Relaxed surfaces of CoRu7 (P-6m2)

Miller indices refer to the conventional cell with roughly a = 5.4 Å, c = 4.2 Å. A slab's termination, or an adsorbate's site, needn't be the most stable one. Unless it was free, the lattice is the bulk crystal's, which may come from another functional.

A (0001) slab with H added as an adsorbate (12 Co, 1 H and 84 Ru atoms, net moment 0.1 μB), relaxed in r2SCAN with the first 48 atoms held:
97
Lattice="-10.736 0 0 -5.368 -9.2977 0 0 0 24.9793" pbc="T T F"
Ru -14.764 -8.523 6.018
Ru -12.076 -8.523 6.018
Ru -9.396 -8.523 6.018
Ru -6.708 -8.523 6.018
Ru -13.42 -6.206 6.013
Ru -10.736 -6.204 6.034
Ru -8.052 -6.206 6.013
Ru -5.368 -6.204 6.034
Ru -12.08 -3.874 6.018
Ru -9.392 -3.874 6.018
Ru -6.712 -3.874 6.018
Ru -4.024 -3.874 6.018
Ru -10.736 -1.557 6.013
Ru -8.052 -1.555 6.034
Ru -5.368 -1.557 6.013
Ru -2.684 -1.555 6.034
Ru -12.075 -6.975 8.056
Ru -9.397 -6.975 8.056
Ru -6.707 -6.975 8.056
Ru -4.029 -6.975 8.056
Ru -10.736 -4.656 8.055
Ru -5.368 -4.656 8.055
Co -8.052 -4.649 8.052
Co -2.684 -4.649 8.052
Ru -9.391 -2.326 8.056
Ru -6.713 -2.326 8.056
Ru -4.023 -2.326 8.056
Ru -1.345 -2.326 8.056
Ru -8.052 -0.007 8.055
Co -5.368 -0.001 8.052
Ru -2.684 -0.007 8.055
Co 0 -0.001 8.052
Ru -14.8 -8.544 10.184
Ru -12.04 -8.544 10.184
Ru -9.432 -8.544 10.184
Ru -6.672 -8.544 10.184
Ru -13.42 -6.155 10.184
Ru -10.736 -6.2 10.184
Ru -8.052 -6.155 10.184
Ru -5.368 -6.2 10.184
Ru -12.116 -3.895 10.184
Ru -9.356 -3.895 10.184
Ru -6.748 -3.895 10.184
Ru -3.988 -3.895 10.184
Ru -8.052 -1.551 10.184
Ru -2.684 -1.551 10.184
Ru -10.736 -1.506 10.184
Ru -5.368 -1.506 10.184
Ru -13.419 -9.293 12.31
Ru -8.05 -9.293 12.314
Ru -14.76 -6.976 12.319
Ru -12.079 -6.975 12.314
Ru -9.391 -6.975 12.312
Ru -6.709 -6.975 12.317
Co -8.054 -4.651 12.308
Ru -10.736 -4.644 12.314
Ru -5.367 -4.644 12.319
Co -2.685 -4.649 12.32
Ru -12.077 -2.328 12.313
Ru -9.395 -2.327 12.314
Ru -6.708 -2.327 12.31
Ru -4.026 -2.328 12.313
Co -5.368 -0.001 12.31
Co -0.002 -0.001 12.309
Ru -14.798 -8.545 14.426
Ru -12.043 -8.538 14.433
Ru -9.429 -8.538 14.432
Ru -6.675 -8.537 14.436
Ru -13.422 -6.16 14.44
Ru -10.734 -6.196 14.402
Ru -8.051 -6.156 14.432
Ru -5.365 -6.197 14.412
Ru -12.117 -3.892 14.441
Ru -9.359 -3.891 14.438
Ru -6.751 -3.887 14.427
Ru -3.996 -3.888 14.444
Ru -10.737 -1.507 14.434
Ru -8.05 -1.547 14.404
Ru -5.368 -1.507 14.427
Ru -2.682 -1.548 14.4
Ru -13.422 -9.27 16.463
Ru -8.051 -9.274 16.464
Co -5.366 -9.286 16.455
Ru -14.728 -6.994 16.492
Ru -12.079 -6.996 16.468
Ru -9.371 -6.986 16.465
Ru -6.743 -6.994 16.469
Co -8.042 -4.652 16.454
Co -13.401 -4.634 16.493
Ru -10.735 -4.625 16.468
Ru -5.367 -4.607 16.491
Ru -12.055 -2.334 16.468
Ru -9.418 -2.335 16.469
Ru -6.686 -2.338 16.462
Ru -4.049 -2.31 16.466
Co -5.369 0.001 16.451
H -3.969 -5.39 17.453

A (0001) slab with S added as an adsorbate (12 Co, 84 Ru and 1 S atoms, net moment 0.2 μB), relaxed in r2SCAN with the first 48 atoms held:
97
Lattice="-10.736 0 0 -5.368 -9.2977 0 0 0 24.9793" pbc="T T F"
Ru -14.764 -8.523 6.018
Ru -12.076 -8.523 6.018
Ru -9.396 -8.523 6.018
Ru -6.708 -8.523 6.018
Ru -13.42 -6.206 6.013
Ru -10.736 -6.204 6.034
Ru -8.052 -6.206 6.013
Ru -5.368 -6.204 6.034
Ru -12.08 -3.874 6.018
Ru -9.392 -3.874 6.018
Ru -6.712 -3.874 6.018
Ru -4.024 -3.874 6.018
Ru -10.736 -1.557 6.013
Ru -8.052 -1.555 6.034
Ru -5.368 -1.557 6.013
Ru -2.684 -1.555 6.034
Ru -12.075 -6.975 8.056
Ru -9.397 -6.975 8.056
Ru -6.707 -6.975 8.056
Ru -4.029 -6.975 8.056
Ru -10.736 -4.656 8.055
Ru -5.368 -4.656 8.055
Co -8.052 -4.649 8.052
Co -2.684 -4.649 8.052
Ru -9.391 -2.326 8.056
Ru -6.713 -2.326 8.056
Ru -4.023 -2.326 8.056
Ru -1.345 -2.326 8.056
Ru -8.052 -0.007 8.055
Co -5.368 -0.001 8.052
Ru -2.684 -0.007 8.055
Co 0 -0.001 8.052
Ru -14.8 -8.544 10.184
Ru -12.04 -8.544 10.184
Ru -9.432 -8.544 10.184
Ru -6.672 -8.544 10.184
Ru -13.42 -6.155 10.184
Ru -10.736 -6.2 10.184
Ru -8.052 -6.155 10.184
Ru -5.368 -6.2 10.184
Ru -12.116 -3.895 10.184
Ru -9.356 -3.895 10.184
Ru -6.748 -3.895 10.184
Ru -3.988 -3.895 10.184
Ru -8.052 -1.551 10.184
Ru -2.684 -1.551 10.184
Ru -10.736 -1.506 10.184
Ru -5.368 -1.506 10.184
Ru -13.419 -9.293 12.318
Ru -8.053 -9.293 12.318
Ru -14.759 -6.975 12.317
Ru -12.077 -6.976 12.317
Ru -9.395 -6.976 12.317
Ru -6.713 -6.975 12.317
Ru -10.736 -4.647 12.316
Co -8.05 -4.648 12.301
Ru -5.368 -4.645 12.311
Co -2.686 -4.648 12.301
Ru -12.077 -2.33 12.316
Ru -9.395 -2.33 12.316
Ru -6.709 -2.329 12.309
Ru -4.027 -2.329 12.309
Co -5.368 -0.005 12.301
Co 0 0 12.315
Ru -14.796 -8.537 14.432
Ru -12.039 -8.534 14.437
Ru -9.432 -8.534 14.437
Ru -6.675 -8.537 14.432
Ru -13.413 -6.156 14.434
Ru -10.736 -6.198 14.394
Ru -8.059 -6.156 14.434
Ru -5.368 -6.195 14.407
Ru -12.109 -3.895 14.438
Ru -9.363 -3.895 14.437
Ru -6.738 -3.885 14.433
Ru -3.998 -3.885 14.433
Ru -8.049 -1.552 14.405
Ru -2.687 -1.552 14.405
Ru -10.736 -1.507 14.426
Ru -5.368 -1.515 14.426
Ru -13.419 -9.276 16.466
Ru -8.052 -9.276 16.466
Co -5.368 -9.293 16.452
Ru -14.738 -6.982 16.469
Ru -12.171 -7.027 16.537
Ru -9.301 -7.026 16.537
Ru -6.735 -6.982 16.469
Co -8.016 -4.626 16.45
Ru -5.368 -4.634 16.467
Co -2.719 -4.626 16.45
Ru -10.736 -4.545 16.536
Ru -12.053 -2.333 16.466
Ru -9.42 -2.334 16.466
Ru -6.693 -2.33 16.466
Ru -4.044 -2.33 16.466
Co -5.368 -0.044 16.451
S -10.736 -6.2 18.123

A (0001) slab with S added as an adsorbate (12 Co, 84 Ru and 1 S atoms, net moment 0.2 μB), relaxed in r2SCAN with the first 48 atoms held:
97
Lattice="-10.736 0 0 -5.368 -9.2977 0 0 0 24.9793" pbc="T T F"
Ru -13.42 -9.271 6.025
Co -10.736 -9.294 6.036
Ru -8.052 -9.271 6.025
Co -5.368 -9.294 6.036
Ru -14.735 -6.984 6.025
Ru -12.105 -6.984 6.025
Ru -9.367 -6.984 6.025
Ru -6.737 -6.984 6.025
Ru -10.736 -4.622 6.025
Co -8.052 -4.645 6.036
Ru -5.368 -4.622 6.025
Co -2.684 -4.645 6.036
Ru -12.051 -2.336 6.025
Ru -9.421 -2.336 6.025
Ru -6.683 -2.336 6.025
Ru -4.053 -2.336 6.025
Ru -14.796 -8.536 8.057
Ru -12.044 -8.536 8.057
Ru -9.428 -8.536 8.057
Ru -6.676 -8.536 8.057
Ru -13.42 -6.153 8.061
Ru -10.736 -6.196 8.088
Ru -8.052 -6.153 8.061
Ru -5.368 -6.196 8.088
Ru -12.112 -3.887 8.057
Ru -9.36 -3.887 8.057
Ru -6.744 -3.887 8.057
Ru -3.992 -3.887 8.057
Ru -10.736 -1.504 8.061
Ru -8.052 -1.548 8.088
Ru -5.368 -1.504 8.061
Ru -2.684 -1.548 8.088
Ru -12.078 -6.973 10.184
Ru -9.394 -6.973 10.184
Ru -6.71 -6.973 10.184
Ru -4.026 -6.973 10.184
Ru -10.736 -4.648 10.184
Co -8.052 -4.649 10.184
Ru -5.368 -4.648 10.184
Co -2.684 -4.649 10.184
Ru -9.394 -2.325 10.184
Ru -6.71 -2.325 10.184
Ru -4.026 -2.325 10.184
Ru -1.342 -2.325 10.184
Ru -8.052 0.001 10.184
Co -5.368 0 10.184
Ru -2.684 0.001 10.184
Co 0 0 10.184
Ru -14.799 -8.543 12.314
Ru -12.041 -8.543 12.314
Ru -9.432 -8.541 12.319
Ru -6.672 -8.541 12.319
Ru -13.42 -6.153 12.316
Ru -10.735 -6.198 12.291
Ru -8.052 -6.151 12.322
Ru -5.368 -6.198 12.291
Ru -12.114 -3.895 12.319
Ru -9.356 -3.895 12.32
Ru -6.748 -3.895 12.32
Ru -3.99 -3.895 12.319
Ru -10.734 -1.505 12.322
Ru -8.052 -1.549 12.29
Ru -5.37 -1.505 12.322
Ru -2.684 -1.549 12.307
Ru -12.076 -6.974 14.437
Ru -9.401 -6.972 14.435
Ru -6.702 -6.972 14.435
Ru -4.027 -6.974 14.437
Ru -10.737 -4.657 14.436
Ru -5.367 -4.657 14.436
Co -2.684 -4.647 14.444
Ru -9.387 -2.324 14.436
Ru -6.717 -2.324 14.436
Ru -4.022 -2.324 14.432
Ru -1.346 -2.324 14.432
Ru -8.052 -0.003 14.438
Co -5.367 -0.001 14.447
Ru -2.684 -0.005 14.435
Co -0.001 -0.001 14.447
Co -8.052 -4.651 14.458
Ru -14.765 -8.525 16.475
Ru -12.074 -8.526 16.475
Ru -9.39 -8.515 16.477
Ru -6.714 -8.515 16.477
Ru -13.42 -6.201 16.48
Ru -10.761 -6.215 16.46
Ru -5.343 -6.215 16.46
Ru -12.07 -3.874 16.475
Ru -4.034 -3.874 16.475
Ru -10.733 -1.561 16.479
Ru -5.371 -1.56 16.479
Ru -2.684 -1.552 16.454
Ru -8.052 -1.524 16.46
Ru -8.052 -6.331 16.554
Ru -9.511 -3.808 16.556
Ru -6.593 -3.808 16.556
S -8.052 -4.646 18.108

A (0001) slab with S added as an adsorbate (12 Co, 84 Ru and 1 S atoms), relaxed in r2SCAN with the first 48 atoms held:
97
Lattice="-10.736 0 0 -5.368 -9.2977 0 0 0 24.9793" pbc="T T F"
Ru -13.42 -9.271 6.025
Co -10.736 -9.294 6.036
Ru -8.052 -9.271 6.025
Co -5.368 -9.294 6.036
Ru -14.735 -6.984 6.025
Ru -12.105 -6.984 6.025
Ru -9.367 -6.984 6.025
Ru -6.737 -6.984 6.025
Ru -10.736 -4.622 6.025
Co -8.052 -4.645 6.036
Ru -5.368 -4.622 6.025
Co -2.684 -4.645 6.036
Ru -12.051 -2.336 6.025
Ru -9.421 -2.336 6.025
Ru -6.683 -2.336 6.025
Ru -4.053 -2.336 6.025
Ru -14.796 -8.536 8.057
Ru -12.044 -8.536 8.057
Ru -9.428 -8.536 8.057
Ru -6.676 -8.536 8.057
Ru -13.42 -6.153 8.061
Ru -10.736 -6.196 8.088
Ru -8.052 -6.153 8.061
Ru -5.368 -6.196 8.088
Ru -12.112 -3.887 8.057
Ru -9.36 -3.887 8.057
Ru -6.744 -3.887 8.057
Ru -3.992 -3.887 8.057
Ru -10.736 -1.504 8.061
Ru -8.052 -1.548 8.088
Ru -5.368 -1.504 8.061
Ru -2.684 -1.548 8.088
Ru -12.078 -6.973 10.184
Ru -9.394 -6.973 10.184
Ru -6.71 -6.973 10.184
Ru -4.026 -6.973 10.184
Ru -10.736 -4.648 10.184
Co -8.052 -4.649 10.184
Ru -5.368 -4.648 10.184
Co -2.684 -4.649 10.184
Ru -9.394 -2.325 10.184
Ru -6.71 -2.325 10.184
Ru -4.026 -2.325 10.184
Ru -1.342 -2.325 10.184
Ru -8.052 0.001 10.184
Co -5.368 0 10.184
Ru -2.684 0.001 10.184
Co 0 0 10.184
Ru -14.8 -8.544 12.316
Ru -12.041 -8.542 12.308
Ru -9.431 -8.542 12.308
Ru -6.671 -8.544 12.316
Ru -13.419 -6.154 12.311
Ru -10.736 -6.198 12.301
Ru -8.053 -6.154 12.311
Ru -5.368 -6.197 12.307
Ru -12.114 -3.895 12.308
Ru -9.358 -3.895 12.308
Ru -6.747 -3.893 12.333
Ru -3.989 -3.893 12.333
Ru -8.05 -1.55 12.307
Ru -2.686 -1.55 12.307
Ru -10.736 -1.503 12.318
Ru -5.368 -1.505 12.335
Co -10.736 -9.278 14.418
Ru -12.075 -6.975 14.432
Ru -9.397 -6.975 14.432
Ru -6.706 -6.968 14.436
Ru -4.03 -6.968 14.436
Co -13.403 -4.657 14.416
Ru -10.736 -4.653 14.434
Co -8.069 -4.657 14.416
Ru -5.368 -4.659 14.442
Ru -9.385 -2.329 14.436
Ru -6.717 -2.321 14.441
Ru -4.018 -2.321 14.441
Ru -1.351 -2.329 14.436
Ru -8.048 -0.008 14.436
Ru -2.688 -0.008 14.436
Co 0 0 14.439
Ru -14.761 -8.522 16.473
Ru -12.075 -8.53 16.466
Ru -9.397 -8.53 16.466
Ru -6.712 -8.522 16.473
Ru -13.424 -6.199 16.469
Ru -10.736 -6.204 16.455
Ru -8.048 -6.199 16.469
Ru -5.368 -6.237 16.467
Ru -12.087 -3.876 16.465
Ru -9.385 -3.876 16.465
Ru -6.733 -3.89 16.535
Ru -4.003 -3.89 16.535
Ru -10.736 -1.557 16.473
Ru -8.084 -1.535 16.466
Ru -5.368 -1.523 16.534
Ru -2.652 -1.535 16.466
S -5.368 -3.097 18.22

A (0001) slab (10 Co and 70 Ru atoms, net moment 2.9 μB), relaxed in r2SCAN:
80
Lattice="9.2977 0 0 0 10.736 0 0 0 22.8675" pbc="T T F"
Ru 0.003 0 7.233
Ru 4.672 0 7.267
Ru 6.953 1.323 7.255
Ru 2.32 1.363 7.256
Ru 0.019 2.7 7.253
Co 4.649 2.7 7.268
Ru 2.326 3.995 7.271
Ru 6.958 4.044 7.262
Co 0.005 5.368 7.27
Ru 4.665 5.368 7.262
Ru 2.326 6.741 7.271
Ru 6.958 6.692 7.262
Ru 0.019 8.036 7.253
Co 4.649 8.036 7.268
Ru 2.32 9.373 7.256
Ru 6.953 9.413 7.255
Ru 3.098 0 9.327
Ru 7.769 0 9.284
Ru 0.764 1.327 9.28
Ru 5.404 1.378 9.304
Ru 3.139 2.681 9.313
Ru 7.749 2.682 9.327
Ru 5.408 3.996 9.298
Ru 0.755 4.058 9.305
Ru 3.098 5.368 9.335
Ru 7.791 5.368 9.293
Ru 0.755 6.678 9.305
Ru 5.408 6.74 9.298
Ru 3.139 8.055 9.313
Ru 7.749 8.054 9.327
Ru 0.764 9.409 9.28
Ru 5.404 9.358 9.304
Ru 4.65 0 11.434
Co 9.292 0 11.434
Ru 2.321 1.342 11.434
Ru 6.964 1.342 11.434
Ru 0.002 2.686 11.434
Co 4.646 2.688 11.434
Ru 2.322 4.028 11.434
Ru 6.974 4.031 11.434
Ru 4.654 5.368 11.434
Co 9.289 5.368 11.434
Ru 2.322 6.708 11.434
Ru 6.974 6.704 11.434
Ru 0.002 8.05 11.434
Co 4.646 8.048 11.434
Ru 2.321 9.394 11.434
Ru 6.964 9.394 11.434
Ru 3.098 0 13.54
Ru 7.749 2.682 13.54
Ru 3.098 5.368 13.532
Ru 7.749 8.054 13.54
Ru 7.769 0 13.584
Ru 0.764 1.327 13.588
Ru 5.404 1.378 13.563
Ru 3.139 2.681 13.555
Ru 5.408 3.996 13.569
Ru 0.755 4.058 13.562
Ru 7.791 5.368 13.574
Ru 0.755 6.678 13.562
Ru 5.408 6.74 13.569
Ru 3.139 8.055 13.555
Ru 0.764 9.409 13.588
Ru 5.404 9.358 13.563
Ru 0.003 0 15.634
Ru 4.672 0 15.6
Ru 6.953 1.323 15.613
Ru 2.32 1.363 15.612
Ru 0.019 2.7 15.614
Co 4.649 2.7 15.6
Ru 2.326 3.995 15.597
Ru 6.958 4.044 15.606
Co 0.005 5.368 15.597
Ru 4.665 5.368 15.605
Ru 2.326 6.741 15.597
Ru 6.958 6.692 15.606
Ru 0.019 8.036 15.614
Co 4.649 8.036 15.6
Ru 2.32 9.373 15.612
Ru 6.953 9.413 15.613

A (0001) slab with Co2Ru6 beyond the crystal's formula (6 Co and 34 Ru atoms), relaxed in r2SCAN:
40
Lattice="5.368 0 0 0 9.2977 0 0 0 22.8675" pbc="T T F"
Co 0 0.002 7.272
Ru 2.684 0.02 7.262
Ru 1.372 2.313 7.263
Ru 3.996 2.313 7.263
Ru 0 4.669 7.262
Co 2.684 4.651 7.272
Ru 1.312 6.961 7.263
Ru 4.056 6.961 7.263
Ru 1.311 0.758 9.296
Ru 4.057 0.758 9.296
Ru 0 3.098 9.335
Ru 2.684 3.142 9.299
Ru 1.373 5.406 9.296
Ru 3.995 5.406 9.296
Ru 2.684 7.747 9.335
Ru 0 7.79 9.299
Ru 2.684 0.004 11.434
Ru 1.343 2.32 11.434
Ru 4.025 2.32 11.434
Co 2.684 4.643 11.434
Ru 0 4.653 11.434
Ru 1.341 6.969 11.434
Ru 4.027 6.969 11.434
Co 0 9.291 11.434
Ru 0 3.098 13.533
Ru 2.684 7.747 13.533
Ru 1.311 0.758 13.571
Ru 4.057 0.758 13.571
Ru 2.684 3.142 13.569
Ru 1.373 5.406 13.571
Ru 3.995 5.406 13.571
Ru 0 7.79 13.569
Co 0 0.002 15.596
Ru 2.684 0.02 15.606
Ru 1.372 2.313 15.604
Ru 3.996 2.313 15.604
Ru 0 4.669 15.606
Co 2.684 4.651 15.596
Ru 1.312 6.961 15.604
Ru 4.056 6.961 15.604

A (0001) slab with Ru8 beyond the crystal's formula (4 Co and 36 Ru atoms, net moment 3.5 μB), relaxed in r2SCAN:
40
Lattice="5.368 0 0 0 9.2977 0 0 0 22.8675" pbc="T T F"
Ru 0 0.003 7.232
Ru 2.684 0.012 7.24
Ru 1.369 2.326 7.261
Ru 3.999 2.326 7.261
Co 2.684 4.645 7.262
Ru 0 4.668 7.265
Ru 1.323 6.958 7.252
Ru 4.045 6.958 7.252
Ru 1.327 0.763 9.289
Ru 4.041 0.763 9.289
Ru 0 3.097 9.325
Ru 2.684 3.138 9.324
Ru 1.376 5.405 9.304
Ru 3.992 5.405 9.304
Ru 2.684 7.75 9.317
Ru 0 7.772 9.28
Ru 1.338 2.324 11.434
Ru 4.03 2.324 11.434
Ru 0 4.653 11.434
Co 2.684 4.651 11.434
Ru 1.341 6.97 11.434
Ru 4.027 6.97 11.434
Co 0 9.294 11.434
Ru 2.684 9.295 11.434
Ru 0 3.097 13.543
Ru 2.684 3.138 13.544
Ru 1.327 0.763 13.578
Ru 4.041 0.763 13.578
Ru 1.376 5.405 13.563
Ru 3.992 5.405 13.563
Ru 2.684 7.75 13.55
Ru 0 7.772 13.588
Ru 0 0.003 15.635
Ru 2.684 0.012 15.627
Ru 1.369 2.326 15.607
Ru 3.999 2.326 15.607
Co 2.684 4.645 15.606
Ru 0 4.668 15.602
Ru 1.323 6.958 15.616
Ru 4.045 6.958 15.616

A (0001) slab with Ru32 beyond the crystal's formula (6 Co and 74 Ru atoms, net moment 3.7 μB), relaxed in r2SCAN:
80
Lattice="9.2977 0 0 0 10.736 0 0 0 22.8675" pbc="T T F"
Ru 0.005 0.018 7.232
Ru 0.007 2.684 7.244
Ru 0.005 5.35 7.232
Ru 2.319 6.729 7.248
Ru 6.959 6.704 7.243
Ru 0.018 8.052 7.246
Ru 4.648 8.052 7.231
Ru 2.319 9.375 7.248
Ru 6.959 9.4 7.243
Ru 4.667 0.012 7.257
Ru 6.968 1.319 7.257
Ru 2.317 1.356 7.258
Co 4.65 2.684 7.266
Ru 2.317 4.012 7.258
Ru 6.968 4.049 7.257
Ru 4.667 5.356 7.257
Ru 7.771 -0.001 9.293
Ru 0.765 1.327 9.294
Ru 5.404 1.376 9.317
Ru 3.139 2.684 9.319
Ru 7.748 2.684 9.317
Ru 0.765 4.041 9.294
Ru 5.404 3.992 9.317
Ru 3.1 5.37 9.317
Ru 7.771 5.369 9.293
Ru 0.762 6.693 9.301
Ru 5.414 6.727 9.289
Ru 3.119 8.052 9.307
Ru 7.75 8.052 9.307
Ru 0.762 9.411 9.301
Ru 5.414 9.377 9.289
Ru 3.1 10.734 9.317
Ru 4.649 0.001 11.434
Co 9.293 0.002 11.434
Ru 2.329 1.344 11.434
Ru 6.971 1.344 11.434
Co 4.645 2.684 11.434
Ru 9.292 2.684 11.434
Ru 2.329 4.024 11.434
Ru 6.971 4.024 11.434
Ru 4.649 5.367 11.434
Co 9.293 5.366 11.434
Ru 2.321 6.705 11.434
Ru 6.971 6.712 11.434
Co 4.649 8.052 11.434
Ru 9.292 8.052 11.434
Ru 2.321 9.399 11.434
Ru 6.971 9.392 11.434
Ru 3.139 2.684 13.549
Ru 7.771 -0.001 13.575
Ru 0.765 1.327 13.573
Ru 5.404 1.376 13.551
Ru 7.748 2.684 13.551
Ru 0.765 4.041 13.573
Ru 5.404 3.992 13.551
Ru 3.1 5.37 13.551
Ru 7.771 5.369 13.575
Ru 0.762 6.693 13.567
Ru 5.414 6.727 13.579
Ru 3.119 8.052 13.561
Ru 7.75 8.052 13.56
Ru 0.762 9.411 13.567
Ru 5.414 9.377 13.579
Ru 3.1 10.734 13.551
Ru 0.005 0.018 15.636
Ru 4.667 0.012 15.611
Ru 6.968 1.319 15.611
Ru 2.317 1.356 15.609
Ru 0.007 2.684 15.624
Co 4.65 2.684 15.602
Ru 2.317 4.012 15.609
Ru 6.968 4.049 15.611
Ru 0.005 5.35 15.636
Ru 4.667 5.356 15.611
Ru 2.319 6.729 15.619
Ru 6.959 6.704 15.624
Ru 0.018 8.052 15.622
Ru 4.648 8.052 15.636
Ru 2.319 9.375 15.619
Ru 6.959 9.4 15.624

A (0001) slab with Ru8 beyond the crystal's formula (4 Co and 36 Ru atoms), relaxed in r2SCAN:
40
Lattice="5.368 0 0 0 9.2977 0 0 0 22.8675" pbc="T T F"
Ru 1.334 0.775 7.257
Ru 4.034 0.775 7.257
Ru 0 3.094 7.276
Ru 2.684 3.102 7.254
Ru 1.35 5.424 7.257
Ru 4.018 5.424 7.257
Ru 2.684 7.743 7.276
Ru 0 7.751 7.254
Co 0 0.004 9.301
Ru 1.337 2.325 9.3
Ru 4.031 2.325 9.3
Ru 0 4.645 9.3
Co 2.684 4.653 9.301
Ru 1.347 6.973 9.3
Ru 4.021 6.973 9.3
Ru 2.684 9.293 9.3
Ru 1.31 0.756 11.434
Ru 4.058 0.756 11.434
Ru 0 3.097 11.434
Ru 2.684 3.141 11.434
Ru 1.374 5.405 11.434
Ru 3.994 5.405 11.434
Ru 2.684 7.746 11.434
Ru 0 7.79 11.434
Co 0 0.004 13.566
Ru 1.337 2.325 13.567
Ru 4.031 2.325 13.567
Ru 0 4.645 13.567
Co 2.684 4.653 13.566
Ru 1.347 6.973 13.567
Ru 4.021 6.973 13.567
Ru 2.684 9.293 13.567
Ru 1.334 0.775 15.611
Ru 4.034 0.775 15.611
Ru 0 3.094 15.591
Ru 2.684 3.102 15.613
Ru 1.35 5.424 15.611
Ru 4.018 5.424 15.611
Ru 2.684 7.743 15.591
Ru 0 7.751 15.613

A (0001) slab with Co8 beyond the crystal's formula (12 Co and 28 Ru atoms, net moment 15.1 μB), relaxed in r2SCAN:
40
Lattice="5.368 0 0 0 9.2977 0 0 0 22.8675" pbc="T T F"
Co 5.332 0.005 7.303
Co 1.383 2.292 7.324
Ru 4.024 2.347 7.295
Co 2.714 4.643 7.274
Ru 5.349 4.652 7.278
Ru 4.043 6.946 7.276
Co 1.356 6.988 7.31
Co 2.638 9.296 7.325
Ru 1.306 0.755 9.319
Ru 4.041 0.764 9.322
Ru 0.019 3.103 9.327
Ru 2.674 3.133 9.326
Ru 1.375 5.415 9.324
Ru 3.993 5.416 9.324
Ru 2.69 7.746 9.333
Ru 0.004 7.784 9.312
Ru 1.333 2.314 11.434
Ru 4.035 2.327 11.434
Ru 0.005 4.646 11.434
Co 2.698 4.638 11.434
Ru 1.343 6.987 11.434
Ru 4.034 6.986 11.434
Ru 2.679 9.296 11.434
Co 5.361 9.291 11.434
Ru 1.306 0.755 13.548
Ru 4.041 0.764 13.545
Ru 0.019 3.103 13.54
Ru 2.674 3.133 13.541
Ru 1.375 5.415 13.544
Ru 3.993 5.416 13.543
Ru 2.69 7.746 13.534
Ru 0.004 7.784 13.556
Co 1.383 2.292 15.544
Co 2.638 9.296 15.542
Co 5.332 0.005 15.565
Ru 4.024 2.347 15.572
Co 2.714 4.643 15.593
Ru 5.349 4.652 15.589
Ru 4.043 6.946 15.591
Co 1.356 6.988 15.557

A (0001) slab with Ru24 beyond the crystal's formula (2 Co and 38 Ru atoms), relaxed in r2SCAN:
40
Lattice="5.368 0 0 0 9.2977 0 0 0 22.8675" pbc="T T F"
Ru 0 0.001 7.231
Ru 2.684 0.014 7.245
Ru 1.354 2.317 7.246
Ru 4.014 2.317 7.246
Ru 0 4.663 7.245
Ru 2.684 4.65 7.231
Ru 1.33 6.966 7.246
Ru 4.038 6.966 7.246
Ru 1.324 0.764 9.301
Ru 4.044 0.764 9.301
Ru 0 3.1 9.303
Ru 2.684 3.121 9.303
Ru 1.36 5.412 9.301
Ru 4.008 5.412 9.301
Ru 2.684 7.749 9.303
Ru 0 7.769 9.303
Co 0 0 11.434
Ru 1.338 2.326 11.434
Ru 4.03 2.326 11.434
Ru 0 4.645 11.434
Co 2.684 4.649 11.434
Ru 1.346 6.975 11.434
Ru 4.022 6.975 11.434
Ru 2.684 9.294 11.434
Ru 1.324 0.764 13.566
Ru 4.044 0.764 13.566
Ru 0 3.1 13.564
Ru 2.684 3.121 13.565
Ru 1.36 5.412 13.566
Ru 4.008 5.412 13.566
Ru 2.684 7.749 13.564
Ru 0 7.769 13.565
Ru 0 0.001 15.636
Ru 2.684 0.014 15.623
Ru 1.354 2.317 15.621
Ru 4.014 2.317 15.621
Ru 0 4.663 15.623
Ru 2.684 4.65 15.636
Ru 1.33 6.966 15.621
Ru 4.038 6.966 15.621
